Relaxed structures from a DFT study of La in place of Ga at the 180° domain wall on (21-30) in wurtzite GaN

They can include metastable forms and reference structures, such as a clean host or a free molecule. Learned potentials proposed many of the starting structures, and made any amorphous part.

The defect with the wall at one place (Ga107LaN108), relaxed in r2SCAN+rVV10:
216
Lattice="10.3488 0 0 0 8.4054 0 -0.0001 2.9988 28.1843" pbc="T T T"
N 2.782 0.245 0.388
N 7.956 0.245 0.39
Ga 4.756 0.259 0.396
Ga 9.93 0.26 0.394
N 0.196 2.027 0.734
Ga 2.17 2.012 0.739
N 5.368 2.028 0.739
Ga 7.343 2.012 0.741
N 2.78 5.659 1.435
Ga 4.758 5.661 1.447
N 7.952 5.659 1.437
Ga 9.932 5.662 1.44
N 0.212 7.449 1.746
Ga 2.15 7.442 1.74
Ga 7.323 7.443 1.742
N 5.386 7.45 1.753
Ga 4.736 2.649 2.442
Ga 9.911 2.649 2.433
N 2.796 2.652 2.444
N 7.97 2.653 2.446
N 0.212 4.44 2.776
Ga 2.153 4.447 2.78
N 5.384 4.44 2.793
Ga 7.325 4.447 2.783
N 2.793 8.052 3.475
Ga 4.739 8.055 3.486
N 7.967 8.053 3.477
Ga 9.913 8.055 3.476
N 0.208 1.444 3.811
Ga 2.155 1.443 3.824
N 5.381 1.446 3.827
Ga 7.328 1.444 3.826
N 2.797 5.049 4.511
Ga 4.742 5.048 4.524
N 7.968 5.049 4.515
Ga 9.915 5.051 4.498
N 0.209 6.846 4.847
Ga 2.158 6.848 4.855
N 5.383 6.848 4.862
Ga 7.332 6.85 4.858
Ga 9.92 2.044 5.537
N 2.799 2.046 5.55
Ga 4.746 2.045 5.558
N 7.971 2.048 5.553
N 0.215 3.842 5.854
Ga 2.162 3.846 5.889
N 5.384 3.845 5.902
Ga 7.329 3.847 5.895
N 2.799 7.449 6.588
Ga 4.747 7.449 6.595
Ga 9.923 7.448 6.578
N 7.973 7.451 6.59
N 0.215 0.839 6.91
Ga 2.163 0.843 6.932
N 5.387 0.844 6.944
Ga 7.336 0.846 6.937
N 2.808 4.447 7.616
Ga 4.753 4.447 7.636
Ga 9.919 4.45 7.566
N 7.97 4.451 7.624
N 0.215 6.233 7.944
Ga 2.163 6.241 7.965
Ga 7.33 6.249 7.969
N 5.386 6.25 7.98
Ga 9.934 1.443 8.637
N 2.803 1.443 8.665
Ga 4.75 1.447 8.675
N 7.983 1.446 8.668
N 0.22 3.256 8.912
Ga 2.164 3.245 8.993
N 5.397 3.244 9.023
Ga 7.34 3.244 9.007
N 2.807 6.843 9.698
Ga 4.747 6.848 9.717
Ga 9.921 6.815 9.676
N 7.979 6.852 9.702
N 0.225 8.588 9.974
Ga 2.164 8.635 10.044
Ga 7.335 8.648 10.05
N 5.397 8.645 10.06
Ga 9.94 3.866 10.632
N 2.841 3.864 10.714
N 7.996 3.859 10.748
Ga 4.768 3.863 10.761
N 0.199 5.645 11.078
Ga 2.182 5.635 11.063
N 5.38 5.648 11.078
Ga 7.358 5.649 11.066
N 2.821 9.234 11.747
Ga 9.949 9.253 11.651
N 0.332 2.559 11.756
Ga 4.785 9.277 11.779
N 7.973 9.279 11.756
Ga 2.249 2.616 12.049
Ga 7.357 2.644 12.11
N 5.404 2.654 12.139
N 2.234 6.25 12.911
Ga 5.431 6.283 12.916
N 7.393 6.295 12.898
Ga 0.259 6.375 12.909
Ga 2.844 8.027 13.269
N 4.814 8.044 13.281
Ga 8.041 8.055 13.269
N 10.021 8.161 13.257
N 2.429 3.217 13.881
La 10.345 3.216 13.915
Ga 5.437 3.257 13.988
N 7.509 3.262 13.997
Ga 2.894 5.03 14.259
N 4.844 5.065 14.298
Ga 7.967 5.158 14.323
N 9.867 5.41 14.358
N 2.212 8.643 14.993
Ga 5.438 8.629 14.997
N 7.37 8.61 14.996
Ga 0.262 8.576 15.067
Ga 2.887 2.036 15.316
N 4.842 2.034 15.359
Ga 7.955 1.981 15.446
N 9.852 1.807 15.642
N 2.223 5.627 16.013
Ga 0.272 5.677 16.09
Ga 5.422 5.654 16.062
N 7.356 5.656 16.083
Ga 2.846 7.438 16.388
Ga 8.036 7.442 16.415
N 4.788 7.452 16.398
N 9.977 7.424 16.483
N 2.214 2.628 17.065
Ga 5.419 2.644 17.112
N 7.351 2.647 17.142
Ga 0.261 2.591 17.186
Ga 2.837 4.435 17.419
N 4.782 4.445 17.433
Ga 8.02 4.441 17.439
N 9.975 4.416 17.43
N 2.211 8.04 18.125
Ga 5.435 8.048 18.129
N 7.383 8.054 18.137
Ga 0.261 8.054 18.178
Ga 2.847 9.841 18.472
N 4.79 9.842 18.485
Ga 8.027 9.846 18.508
N 9.971 9.833 18.581
Ga 0.259 5.037 19.172
N 2.207 5.039 19.155
Ga 5.437 5.044 19.164
N 7.387 5.045 19.171
Ga 2.851 6.84 19.509
N 4.799 6.843 19.512
Ga 8.024 6.845 19.519
N 9.971 6.831 19.537
N 2.218 10.447 20.21
Ga 5.435 10.447 20.214
N 7.381 10.449 20.23
Ga 0.271 10.448 20.268
Ga 2.853 3.844 20.545
N 4.8 3.844 20.548
Ga 8.025 3.844 20.557
N 9.974 3.846 20.565
N 2.215 7.444 21.241
Ga 5.44 7.445 21.243
N 7.388 7.447 21.249
Ga 0.266 7.441 21.26
Ga 2.857 9.243 21.591
N 4.802 9.243 21.595
Ga 8.028 9.244 21.604
N 9.975 9.235 21.627
Ga 0.268 4.447 22.29
N 2.217 4.445 22.277
Ga 5.442 4.444 22.28
N 7.389 4.446 22.286
Ga 2.857 6.244 22.625
N 4.804 6.243 22.626
Ga 8.03 6.244 22.63
N 9.977 6.241 22.64
Ga 0.27 9.844 23.343
N 2.219 9.847 23.323
Ga 5.443 9.846 23.325
N 7.391 9.848 23.332
Ga 2.86 3.243 23.656
N 4.806 3.243 23.661
Ga 8.034 3.243 23.662
N 9.981 3.242 23.668
Ga 0.273 6.847 24.362
N 2.22 6.844 24.355
Ga 5.447 6.846 24.354
N 7.394 6.844 24.359
Ga 2.864 8.64 24.698
N 4.808 8.642 24.705
Ga 8.037 8.64 24.703
N 9.982 8.64 24.716
Ga 0.275 3.844 25.399
Ga 5.449 3.844 25.395
N 2.217 3.85 25.386
N 7.39 3.851 25.39
Ga 2.865 5.641 25.739
N 4.805 5.638 25.734
Ga 8.039 5.641 25.742
N 9.979 5.637 25.738
N 2.216 9.247 26.429
N 7.388 9.247 26.432
Ga 0.278 9.254 26.445
Ga 5.451 9.253 26.44
Ga 2.844 11.035 26.733
N 4.822 11.038 26.743
Ga 8.017 11.035 26.735
N 9.996 11.037 26.744
Ga 0.258 6.278 27.44
N 2.233 6.263 27.441
Ga 5.431 6.277 27.44
N 7.405 6.262 27.444
Ga 2.846 8.031 27.784
N 4.82 8.045 27.792
Ga 8.017 8.031 27.786
N 9.991 8.044 27.79

The defect with the wall at one place (Ga107LaN108), relaxed in r2SCAN+rVV10:
216
Lattice="10.3488 0 0 0 8.4054 0 -0.0001 2.9988 28.1843" pbc="T T T"
N 2.783 0.245 0.389
N 7.956 0.246 0.39
Ga 4.756 0.259 0.396
Ga 9.931 0.26 0.395
N 0.196 2.027 0.735
Ga 2.17 2.013 0.74
N 5.368 2.028 0.739
Ga 7.343 2.012 0.741
N 2.78 5.66 1.434
Ga 4.758 5.662 1.446
N 7.952 5.66 1.435
Ga 9.931 5.663 1.439
N 0.212 7.449 1.747
Ga 2.15 7.443 1.741
Ga 7.322 7.443 1.741
N 5.385 7.45 1.753
Ga 4.736 2.65 2.442
Ga 9.91 2.65 2.434
N 2.796 2.653 2.446
N 7.969 2.653 2.446
N 0.211 4.441 2.775
Ga 2.152 4.448 2.78
N 5.383 4.441 2.792
Ga 7.324 4.448 2.781
N 2.792 8.053 3.476
Ga 4.737 8.056 3.485
N 7.966 8.054 3.476
Ga 9.912 8.055 3.477
N 0.207 1.444 3.812
Ga 2.153 1.443 3.824
N 5.38 1.447 3.827
Ga 7.327 1.444 3.826
Ga 4.74 5.05 4.521
N 2.796 5.051 4.511
N 7.966 5.051 4.513
Ga 9.913 5.052 4.496
N 0.207 6.847 4.849
Ga 2.157 6.85 4.857
N 5.381 6.85 4.862
Ga 7.33 6.851 4.857
Ga 9.919 2.044 5.537
N 2.797 2.046 5.552
Ga 4.744 2.046 5.557
N 7.97 2.048 5.553
N 0.213 3.843 5.851
Ga 2.159 3.847 5.887
N 5.382 3.846 5.899
Ga 7.327 3.848 5.89
N 2.797 7.45 6.59
Ga 4.744 7.452 6.594
N 7.971 7.453 6.588
Ga 9.921 7.45 6.579
N 0.213 0.841 6.913
Ga 2.16 0.845 6.935
N 5.385 0.847 6.943
Ga 7.334 0.847 6.937
N 2.806 4.449 7.613
Ga 4.749 4.449 7.631
N 7.967 4.452 7.618
Ga 9.914 4.451 7.56
N 0.213 6.231 7.945
Ga 2.162 6.242 7.97
N 5.383 6.251 7.979
Ga 7.329 6.251 7.967
Ga 9.934 1.443 8.643
N 2.8 1.447 8.67
Ga 4.749 1.449 8.677
N 7.981 1.449 8.67
N 0.217 3.261 8.907
N 5.394 3.25 9.018
Ga 7.337 3.248 9.002
Ga 2.161 3.253 8.993
N 2.797 6.837 9.705
N 7.971 6.847 9.697
Ga 9.919 6.813 9.672
Ga 4.741 6.854 9.709
N 0.217 8.587 9.978
Ga 2.161 8.635 10.041
Ga 7.335 8.648 10.045
N 5.392 8.652 10.062
Ga 9.936 3.864 10.627
N 2.832 3.875 10.711
N 7.988 3.865 10.738
Ga 4.762 3.86 10.752
N 0.204 5.65 11.118
Ga 2.159 5.65 11.112
N 5.385 5.656 11.099
Ga 7.321 5.656 11.082
N 0.326 2.544 11.735
Ga 9.935 9.227 11.68
N 2.832 9.219 11.774
Ga 4.757 9.261 11.803
N 7.989 9.264 11.787
Ga 2.244 2.62 12.036
Ga 7.353 2.649 12.094
N 5.397 2.652 12.127
N 2.788 6.268 12.825
Ga 4.769 6.291 12.815
N 7.91 6.3 12.782
Ga 9.888 6.402 12.802
Ga 2.176 8.05 13.166
N 5.36 8.068 13.176
Ga 7.328 8.071 13.159
N 0.2 8.155 13.161
N 2.412 3.212 13.875
La 10.331 3.218 13.892
Ga 5.444 3.261 13.975
N 7.506 3.256 13.984
Ga 2.879 5.002 14.303
N 4.87 5.051 14.316
Ga 7.946 5.141 14.343
N 9.894 5.381 14.396
N 2.231 8.64 15.022
Ga 5.411 8.639 15.035
N 7.377 8.612 15.029
Ga 0.247 8.574 15.093
Ga 2.883 2.028 15.309
N 4.835 2.043 15.352
Ga 7.959 1.975 15.438
N 9.855 1.812 15.635
N 2.228 5.626 16.026
Ga 0.283 5.673 16.102
Ga 5.427 5.652 16.058
N 7.357 5.66 16.086
Ga 2.849 7.436 16.389
N 4.785 7.444 16.402
Ga 8.042 7.443 16.412
N 9.979 7.418 16.493
N 2.219 2.628 17.064
Ga 5.422 2.647 17.109
N 7.355 2.648 17.136
Ga 0.267 2.591 17.183
Ga 2.845 4.429 17.429
N 4.788 4.445 17.437
Ga 8.027 4.438 17.441
N 9.98 4.413 17.439
N 2.215 8.037 18.129
Ga 5.441 8.046 18.134
N 7.388 8.051 18.139
Ga 0.267 8.054 18.186
Ga 2.85 9.839 18.47
N 4.794 9.842 18.482
Ga 8.03 9.845 18.504
N 9.974 9.834 18.578
Ga 0.263 5.035 19.178
N 2.211 5.038 19.16
Ga 5.442 5.042 19.166
N 7.391 5.044 19.172
Ga 2.855 6.839 19.512
N 4.803 6.841 19.513
Ga 8.028 6.844 19.521
N 9.975 6.829 19.541
N 2.221 10.446 20.209
Ga 5.439 10.446 20.212
N 7.384 10.449 20.228
Ga 0.274 10.447 20.267
Ga 2.857 3.842 20.548
N 4.804 3.843 20.55
Ga 8.029 3.843 20.558
N 9.977 3.844 20.569
N 2.218 7.443 21.244
Ga 5.444 7.444 21.245
Ga 0.269 7.44 21.263
N 7.391 7.446 21.25
Ga 2.86 9.242 21.591
N 4.805 9.242 21.594
Ga 8.031 9.244 21.603
N 9.978 9.235 21.627
Ga 0.271 4.446 22.293
N 2.22 4.444 22.279
Ga 5.445 4.443 22.281
N 7.392 4.446 22.286
Ga 2.86 6.243 22.627
N 4.807 6.242 22.627
Ga 8.033 6.244 22.631
N 9.98 6.24 22.642
Ga 0.273 9.844 23.344
N 2.222 9.847 23.323
Ga 5.445 9.846 23.325
N 7.393 9.848 23.331
Ga 2.863 3.242 23.658
N 4.808 3.242 23.662
Ga 8.037 3.242 23.662
N 9.983 3.241 23.67
Ga 0.275 6.846 24.363
N 2.222 6.843 24.356
Ga 5.449 6.846 24.354
N 7.396 6.844 24.36
Ga 2.866 8.64 24.698
N 4.81 8.642 24.704
Ga 8.038 8.64 24.702
N 9.984 8.64 24.717
Ga 0.276 3.844 25.401
Ga 5.451 3.843 25.396
N 2.218 3.85 25.388
N 7.392 3.851 25.39
Ga 2.867 5.641 25.74
N 4.807 5.638 25.734
Ga 8.04 5.641 25.742
N 9.98 5.637 25.739
N 2.217 9.247 26.429
N 7.389 9.247 26.432
Ga 0.279 9.254 26.445
Ga 5.452 9.254 26.44
Ga 2.845 11.035 26.733
N 4.823 11.038 26.744
Ga 8.018 11.035 26.735
N 9.997 11.037 26.745
Ga 0.258 6.279 27.441
N 2.233 6.263 27.442
Ga 5.432 6.278 27.441
N 7.406 6.262 27.444
Ga 2.847 8.031 27.784
N 4.82 8.046 27.791
Ga 8.018 8.031 27.785
N 9.992 8.044 27.79

The defect with the wall at one place (Ga107LaN108), relaxed in r2SCAN+rVV10:
216
Lattice="10.3488 0 0 0 8.4054 0 -0.0001 2.9988 28.1843" pbc="T T T"
N 2.787 0.245 0.391
N 7.96 0.245 0.392
Ga 4.761 0.259 0.398
Ga 9.934 0.26 0.397
N 0.199 2.027 0.737
Ga 2.174 2.012 0.741
N 5.372 2.028 0.74
Ga 7.347 2.012 0.743
N 2.784 5.66 1.436
Ga 4.761 5.662 1.447
N 7.955 5.66 1.438
Ga 9.935 5.663 1.442
Ga 2.153 7.443 1.742
Ga 7.326 7.443 1.744
N 0.215 7.45 1.75
N 5.389 7.45 1.755
N 2.799 2.654 2.446
Ga 4.739 2.651 2.442
N 7.972 2.654 2.448
Ga 9.913 2.651 2.436
N 0.213 4.441 2.78
Ga 2.155 4.449 2.781
N 5.386 4.442 2.793
Ga 7.327 4.448 2.785
N 2.795 8.055 3.478
Ga 4.74 8.057 3.486
N 7.968 8.054 3.48
Ga 9.914 8.056 3.479
N 0.208 1.446 3.814
Ga 2.155 1.445 3.825
N 5.382 1.448 3.827
Ga 7.329 1.445 3.828
N 2.797 5.054 4.511
Ga 4.742 5.052 4.521
N 7.968 5.051 4.518
Ga 9.914 5.053 4.501
N 0.209 6.849 4.852
Ga 2.158 6.852 4.858
N 5.383 6.851 4.864
Ga 7.332 6.851 4.862
Ga 9.919 2.047 5.539
Ga 4.745 2.049 5.556
N 7.97 2.049 5.556
N 2.798 2.05 5.552
N 0.213 3.845 5.858
N 5.383 3.848 5.898
Ga 7.329 3.848 5.898
Ga 2.159 3.851 5.887
N 2.798 7.455 6.59
Ga 4.745 7.454 6.595
N 7.971 7.452 6.596
Ga 9.92 7.452 6.582
N 0.213 0.844 6.915
Ga 2.16 0.849 6.933
N 5.385 0.849 6.941
Ga 7.333 0.848 6.94
N 2.805 4.455 7.612
Ga 4.75 4.452 7.627
N 7.967 4.451 7.629
Ga 9.913 4.454 7.568
N 0.213 6.236 7.949
Ga 2.162 6.249 7.968
Ga 7.33 6.249 7.978
N 5.384 6.252 7.979
Ga 9.93 1.446 8.642
N 7.979 1.447 8.673
N 2.797 1.456 8.668
Ga 4.746 1.452 8.671
N 0.21 3.264 8.919
Ga 7.339 3.246 9.019
Ga 2.155 3.262 8.99
N 5.395 3.251 9.01
N 7.972 6.842 9.715
Ga 9.919 6.819 9.679
N 2.801 6.851 9.702
Ga 4.75 6.853 9.712
N 0.212 8.598 9.982
Ga 2.155 8.646 10.037
Ga 7.333 8.648 10.049
N 5.39 8.654 10.05
Ga 9.924 3.864 10.639
N 2.832 3.891 10.703
Ga 4.765 3.874 10.731
N 7.97 3.839 10.769
Ga 7.341 5.646 11.107
N 0.202 5.655 11.114
Ga 2.156 5.664 11.094
N 5.398 5.664 11.105
Ga 9.915 9.239 11.681
N 0.339 2.552 11.756
N 2.829 9.236 11.772
Ga 4.757 9.244 11.788
N 7.967 9.255 11.791
Ga 2.231 2.636 12.023
N 5.341 2.656 12.132
Ga 7.29 2.637 12.168
N 2.821 6.298 12.813
Ga 4.751 6.283 12.835
Ga 9.91 6.368 12.84
N 7.968 6.236 12.859
N 0.176 8.164 13.148
Ga 7.35 8.041 13.165
Ga 2.155 8.076 13.15
N 5.377 8.061 13.16
N 7.752 3.2 13.941
La 10.178 3.238 13.88
N 2.673 3.278 13.85
Ga 4.738 3.282 13.862
Ga 7.294 5.02 14.227
N 5.304 5.073 14.225
Ga 2.248 5.158 14.239
N 0.308 5.418 14.279
N 2.211 8.632 15.019
N 7.38 8.604 15.025
Ga 5.415 8.661 15.01
Ga 0.233 8.565 15.083
Ga 2.824 2.007 15.375
N 4.782 2.035 15.355
Ga 7.958 1.966 15.424
N 9.883 1.809 15.641
N 7.385 5.635 16.07
N 2.296 5.651 16.117
Ga 5.404 5.66 16.083
Ga 0.314 5.692 16.155
Ga 8.027 7.416 16.394
Ga 2.871 7.455 16.405
N 4.802 7.462 16.392
N 9.961 7.412 16.481
N 2.207 2.636 17.097
Ga 5.431 2.641 17.082
N 7.361 2.635 17.125
Ga 0.26 2.587 17.194
N 4.808 4.433 17.442
Ga 8.028 4.431 17.422
N 9.982 4.41 17.436
Ga 2.873 4.425 17.456
N 2.214 8.049 18.139
N 7.393 8.038 18.133
Ga 5.451 8.05 18.132
Ga 0.263 8.054 18.18
Ga 2.858 9.84 18.491
N 4.801 9.846 18.476
Ga 8.028 9.835 18.497
N 9.971 9.828 18.585
Ga 0.27 5.03 19.183
N 2.218 5.035 19.178
Ga 5.457 5.039 19.171
N 7.403 5.035 19.166
Ga 2.858 6.838 19.514
N 4.808 6.839 19.507
Ga 8.034 6.836 19.515
N 9.982 6.825 19.538
N 2.226 10.447 20.223
Ga 5.445 10.445 20.209
N 7.389 10.442 20.224
Ga 0.278 10.442 20.272
Ga 2.864 3.841 20.562
N 4.811 3.841 20.552
Ga 8.034 3.836 20.555
N 9.982 3.839 20.571
N 2.224 7.442 21.247
Ga 5.449 7.441 21.242
N 7.397 7.44 21.247
Ga 0.275 7.437 21.262
Ga 2.865 9.239 21.599
N 4.811 9.24 21.592
Ga 8.035 9.239 21.601
N 9.983 9.23 21.63
Ga 0.276 4.443 22.296
N 2.224 4.443 22.289
Ga 5.452 4.44 22.283
N 7.399 4.441 22.285
Ga 2.865 6.241 22.63
N 4.813 6.24 22.626
Ga 8.038 6.24 22.63
N 9.985 6.238 22.642
Ga 0.277 9.841 23.346
N 2.227 9.845 23.329
Ga 5.451 9.843 23.324
N 7.398 9.844 23.33
Ga 2.868 3.24 23.664
N 4.814 3.24 23.664
Ga 8.041 3.239 23.662
N 9.988 3.238 23.672
Ga 0.28 6.844 24.364
N 2.227 6.842 24.359
Ga 5.454 6.844 24.354
N 7.401 6.841 24.359
Ga 2.871 8.638 24.702
N 4.816 8.64 24.705
Ga 8.043 8.637 24.703
N 9.988 8.637 24.719
Ga 0.281 3.842 25.403
N 2.223 3.849 25.392
Ga 5.456 3.841 25.397
N 7.397 3.848 25.391
Ga 2.872 5.639 25.743
N 4.812 5.636 25.735
Ga 8.045 5.639 25.743
N 9.985 5.635 25.74
N 2.221 9.246 26.432
N 7.394 9.245 26.432
Ga 0.283 9.253 26.448
Ga 5.457 9.253 26.441
Ga 2.85 11.034 26.737
N 4.828 11.037 26.746
Ga 8.022 11.033 26.737
N 10.001 11.036 26.748
Ga 0.262 6.278 27.442
N 2.238 6.263 27.444
Ga 5.436 6.277 27.441
N 7.411 6.261 27.445
Ga 2.851 8.031 27.786
N 4.825 8.045 27.793
Ga 8.022 8.03 27.787
N 9.996 8.043 27.793

The defect with the wall at one place (Ga107LaN108), relaxed in r2SCAN+rVV10:
216
Lattice="10.3488 0 0 0 8.4054 0 -0.0001 2.9988 28.1843" pbc="T T T"
N 2.786 0.245 0.392
N 7.959 0.244 0.389
Ga 4.76 0.261 0.399
Ga 9.934 0.261 0.396
N 0.197 2.028 0.737
Ga 2.172 2.012 0.743
N 5.372 2.03 0.741
Ga 7.347 2.011 0.742
N 2.781 5.659 1.438
N 7.953 5.658 1.436
Ga 9.932 5.663 1.443
Ga 4.759 5.663 1.45
Ga 2.15 7.442 1.743
Ga 7.323 7.442 1.742
N 0.212 7.45 1.75
N 5.386 7.451 1.756
N 2.794 2.653 2.449
Ga 4.734 2.65 2.443
N 7.968 2.652 2.448
Ga 9.909 2.65 2.437
N 0.208 4.441 2.782
Ga 2.15 4.448 2.783
N 5.381 4.441 2.796
Ga 7.323 4.447 2.783
N 2.788 8.053 3.479
Ga 4.734 8.056 3.487
N 7.962 8.053 3.479
Ga 9.908 8.056 3.479
N 0.202 1.445 3.817
Ga 2.148 1.444 3.827
N 5.375 1.447 3.829
Ga 7.322 1.444 3.828
Ga 4.733 5.05 4.523
N 7.96 5.05 4.517
N 2.788 5.051 4.516
Ga 9.907 5.051 4.504
N 0.2 6.848 4.852
N 5.374 6.849 4.864
Ga 2.149 6.85 4.859
Ga 7.323 6.85 4.86
Ga 9.909 2.045 5.542
N 2.788 2.047 5.555
Ga 4.734 2.046 5.558
N 7.96 2.048 5.556
N 0.202 3.844 5.865
Ga 2.148 3.848 5.892
N 5.373 3.846 5.9
Ga 7.318 3.847 5.895
N 2.786 7.452 6.591
Ga 4.733 7.452 6.595
N 7.959 7.452 6.593
Ga 9.909 7.451 6.582
N 0.2 0.842 6.919
Ga 2.147 0.846 6.937
N 5.372 0.846 6.944
Ga 7.32 0.846 6.939
N 2.789 4.449 7.62
Ga 4.734 4.448 7.629
N 7.954 4.451 7.625
Ga 9.901 4.452 7.578
N 0.199 6.237 7.951
Ga 2.147 6.246 7.969
N 5.37 6.248 7.978
Ga 7.316 6.249 7.973
Ga 9.912 1.445 8.646
Ga 4.731 1.449 8.675
N 7.961 1.446 8.67
N 2.782 1.45 8.672
N 0.194 3.258 8.934
N 5.375 3.249 9.015
Ga 7.321 3.247 9.01
Ga 2.139 3.254 9.001
N 2.784 6.846 9.701
Ga 4.731 6.848 9.71
N 7.956 6.845 9.707
Ga 9.902 6.825 9.678
N 0.195 8.605 9.995
Ga 2.141 8.643 10.047
N 5.373 8.648 10.055
Ga 7.319 8.647 10.05
N 2.796 3.877 10.721
Ga 4.727 3.867 10.736
Ga 9.91 3.856 10.656
N 7.951 3.844 10.756
N 0.182 5.655 11.102
Ga 2.136 5.658 11.093
N 5.378 5.658 11.104
Ga 7.322 5.651 11.095
Ga 9.905 9.244 11.696
N 0.305 2.571 11.823
N 2.797 9.222 11.781
Ga 4.727 9.235 11.787
N 7.949 9.26 11.788
Ga 2.197 2.628 12.066
N 5.287 2.648 12.133
Ga 7.226 2.638 12.112
N 7.954 6.247 12.84
N 2.796 6.284 12.808
Ga 4.723 6.276 12.828
Ga 9.906 6.345 12.828
N 0.181 8.146 13.168
Ga 2.128 8.065 13.188
N 5.395 8.058 13.187
Ga 7.332 8.057 13.193
N 2.694 3.242 13.894
N 7.639 3.237 13.884
La 9.955 3.235 13.922
Ga 4.689 3.254 13.904
Ga 2.231 5.119 14.226
N 5.249 5.075 14.23
Ga 7.223 5.06 14.186
N 0.299 5.374 14.259
N 2.802 8.617 14.902
Ga 4.756 8.652 14.906
N 7.949 8.657 14.919
Ga 9.946 8.585 14.972
Ga 2.24 1.977 15.34
N 5.261 2.04 15.303
Ga 7.23 1.994 15.268
N 0.32 1.801 15.534
N 7.385 5.627 16.041
N 2.296 5.642 16.106
Ga 0.324 5.705 16.13
Ga 5.407 5.662 16.083
Ga 2.871 7.423 16.436
N 4.845 7.445 16.427
Ga 7.994 7.394 16.421
N 9.955 7.402 16.49
N 7.4 2.631 17.101
Ga 5.412 2.651 17.146
Ga 0.335 2.608 17.237
N 2.314 2.663 17.165
Ga 8.049 4.419 17.394
N 10.003 4.411 17.416
Ga 2.907 4.445 17.463
N 4.835 4.45 17.456
Ga 5.471 8.049 18.139
N 7.405 8.046 18.135
N 2.229 8.057 18.14
Ga 0.282 8.06 18.152
Ga 2.894 9.84 18.511
N 4.829 9.834 18.506
Ga 8.046 9.845 18.469
N 9.985 9.832 18.561
N 7.429 5.038 19.148
Ga 0.287 5.041 19.172
N 2.234 5.049 19.183
Ga 5.483 5.051 19.181
Ga 2.875 6.845 19.524
N 4.824 6.844 19.519
Ga 8.058 6.838 19.512
N 10.003 6.836 19.528
N 2.239 10.448 20.234
Ga 5.472 10.448 20.228
N 7.414 10.446 20.211
Ga 0.292 10.443 20.263
Ga 8.054 3.841 20.544
Ga 2.878 3.845 20.56
N 4.828 3.845 20.553
N 10.002 3.843 20.559
Ga 5.465 7.446 21.248
N 7.413 7.443 21.241
Ga 0.29 7.441 21.256
N 2.239 7.449 21.253
Ga 2.88 9.245 21.608
N 4.827 9.243 21.602
Ga 8.051 9.243 21.593
N 9.997 9.234 21.622
Ga 0.29 4.446 22.289
N 2.238 4.446 22.289
Ga 5.465 4.444 22.285
N 7.413 4.444 22.276
Ga 2.878 6.244 22.633
N 4.825 6.243 22.63
Ga 8.051 6.242 22.626
N 9.998 6.241 22.636
Ga 0.288 9.844 23.342
N 2.237 9.848 23.335
Ga 5.463 9.846 23.332
N 7.411 9.847 23.324
Ga 2.878 3.243 23.665
N 4.825 3.243 23.666
Ga 8.052 3.242 23.657
N 9.999 3.242 23.666
Ga 0.289 6.846 24.361
N 2.236 6.844 24.36
Ga 5.464 6.847 24.358
N 7.41 6.843 24.355
Ga 2.879 8.64 24.706
N 4.824 8.642 24.709
Ga 8.052 8.639 24.7
N 9.997 8.64 24.715
Ga 0.288 3.844 25.4
Ga 5.463 3.844 25.399
N 7.404 3.85 25.386
N 2.23 3.851 25.392
Ga 2.877 5.641 25.744
N 4.818 5.638 25.736
Ga 8.051 5.64 25.741
N 9.991 5.637 25.737
N 2.225 9.246 26.434
N 7.399 9.246 26.429
Ga 0.288 9.254 26.446
Ga 5.462 9.254 26.445
Ga 2.853 11.035 26.737
N 4.832 11.039 26.747
Ga 8.027 11.034 26.733
N 10.006 11.038 26.746
Ga 0.265 6.279 27.442
N 2.24 6.262 27.446
Ga 5.439 6.279 27.443
N 7.414 6.261 27.443
Ga 2.852 8.031 27.789
N 4.827 8.047 27.796
Ga 8.024 8.03 27.785
N 9.998 8.045 27.792
